Relaxed point defects in AlZr4Se8 (F-43m)

Each is one defect in a periodic cell, named by the atoms that it adds and removes. Nearby atoms may have rearranged, and its site needn't be the most stable one. Unless it was free, the lattice is the bulk crystal's, which may come from another functional.

One Se vacancy (Al4Se31Zr16, net moment 0.4 μB), relaxed in r2SCAN:
51
Lattice="0 10.8437 0 -10.8437 0 0 0 0 10.8437" pbc="T T T"
Al -10.842 0.002 0.002
Al -5.406 5.438 0.039
Zr -6.63 1.181 1.181
Zr -9.663 4.214 1.181
Zr -1.219 6.641 1.186
Zr -4.202 9.625 1.186
Se -9.451 1.393 1.393
Se -4.02 1.426 1.426
Se -6.836 4.008 1.383
Se -1.452 4.026 1.436
Se -9.418 6.823 1.426
Se -6.818 9.392 1.436
Se -1.393 9.451 1.396
Se -4.028 6.816 1.474
Se -6.836 1.383 4.008
Se -1.452 1.436 4.026
Se -9.46 4.008 4.008
Se -4.043 4.006 4.006
Se -6.838 6.801 4.006
Se -9.408 9.392 4.026
Se -1.401 6.815 4.053
Se -4.028 9.443 4.053
Zr -9.663 1.181 4.214
Zr -6.63 4.213 4.213
Zr -1.204 9.64 4.214
Zr -4.205 6.639 4.383
Al -5.406 0.039 5.438
Al -10.804 5.438 5.438
Zr -1.219 1.186 6.641
Zr -4.205 4.383 6.639
Zr -6.461 6.639 6.639
Zr -9.658 9.625 6.641
Se -9.418 1.426 6.823
Se -4.028 1.474 6.816
Se -6.838 4.006 6.801
Se -1.401 4.053 6.815
Se -9.369 6.816 6.816
Se -6.79 9.443 6.815
Se -1.459 9.385 6.827
Se -6.818 1.436 9.392
Se -9.408 4.026 9.392
Se -4.028 4.053 9.443
Se -6.79 6.815 9.443
Se -1.459 6.827 9.385
Se -4.016 9.385 9.385
Se -1.393 1.396 9.451
Se -9.448 9.451 9.451
Zr -4.202 1.186 9.625
Zr -1.204 4.214 9.64
Zr -9.658 6.641 9.625
Zr -6.63 9.64 9.64
